Relaxed crystal structures

PrZn (Pm-3m), relaxed in PBE:
{"group": "Pm-3m", "cell": {"a": 3.716}, "sites": [["Pr", "1a", 0, 0, 0], ["Zn", "1b", 0.5, 0.5, 0.5]]}

NiAl (Pm-3m), relaxed in PBE:
{"group": "Pm-3m", "cell": {"a": 2.893}, "sites": [["Al", "1a", 0, 0, 0], ["Ni", "1b", 0.5, 0.5, 0.5]]}

BaTe (Pm-3m), relaxed in PBE:
{"group": "Pm-3m", "cell": {"a": 4.244}, "sites": [["Ba", "1a", 0, 0, 0], ["Te", "1b", 0.5, 0.5, 0.5]]}

CsTe (Pm-3m), relaxed in PBE:
{"group": "Pm-3m", "cell": {"a": 4.593}, "sites": [["Cs", "1a", 0, 0, 0], ["Te", "1b", 0.5, 0.5, 0.5]]}

BaSn (Pm-3m), relaxed in PBE:
{"group": "Pm-3m", "cell": {"a": 4.247}, "sites": [["Ba", "1a", 0, 0, 0], ["Sn", "1b", 0.5, 0.5, 0.5]]}

ScSi (Pm-3m), relaxed in PBE:
{"group": "Pm-3m", "cell": {"a": 3.32}, "sites": [["Sc", "1a", 0, 0, 0], ["Si", "1b", 0.5, 0.5, 0.5]]}
